Relaxed crystal structures

MgTi3Ni4 (R-3m), relaxed in r2SCAN:
{"group": "R-3m", "cell": {"a": 4.229, "c": 20.882}, "sites": [["Mg", "3a", 0, 0, 0], ["Ti", "3b", 0, 0, 0.5], ["Ti", "6c", 0, 0, 0.2535], ["Ni", "6c", 0, 0, 0.1334], ["Ni", "6c", 0, 0, 0.3835]]}

Ti4NbC4N (C2/m), relaxed in r2SCAN:
{"group": "C2/m", "cell": {"a": 10.185, "b": 3.072, "c": 7.521, "beta": 119.53}, "sites": [["Nb", "2a", 0, 0, 0], ["Ti", "4i", 0.1972, 0, 0.7968], ["Ti", "4i", 0.3981, 0, 0.598], ["C", "4i", 0.2017, 0, 0.305], ["C", "4i", 0.3982, 0, 0.1034], ["N", "2c", 0, 0, 0.5]]}

Ti5TaC3 (P-3m1), relaxed in r2SCAN:
{"group": "P-3m1", "cell": {"a": 6.109, "c": 14.915}, "sites": [["Ti", "2c", 0, 0, 0.243], ["Ti", "6i", 0.159, 0.841, 0.0844], ["Ti", "6i", 0.1736, 0.8264, 0.5825], ["Ti", "6i", 0.4933, 0.5067, 0.7512], ["Ta", "2d", "1/3", "2/3", 0.42], ["Ta", "2d", "1/3", "2/3", 0.9128], ["C", "1a", 0, 0, 0], ["C", "2d", "1/3", "2/3", 0.6672], ["C", "3f", 0.5, 0, 0.5], ["C", "6i", 0.1662, 0.8338, 0.8326]]}

Ti20Ta4C12N (P-3m1), relaxed in r2SCAN:
{"group": "P-3m1", "cell": {"a": 6.102, "c": 14.87}, "sites": [["Ti", "2c", 0, 0, 0.2432], ["Ti", "6i", 0.1591, 0.8409, 0.0846], ["Ti", "6i", 0.1687, 0.8313, 0.579], ["Ti", "6i", 0.4937, 0.5063, 0.7495], ["Ta", "2d", "1/3", "2/3", 0.418], ["Ta", "2d", "1/3", "2/3", 0.9123], ["C", "1a", 0, 0, 0], ["C", "2d", "1/3", "2/3", 0.6664], ["C", "3f", 0.5, 0, 0.5], ["C", "6i", 0.1663, 0.8337, 0.8318], ["N", "1b", 0, 0, 0.5]]}
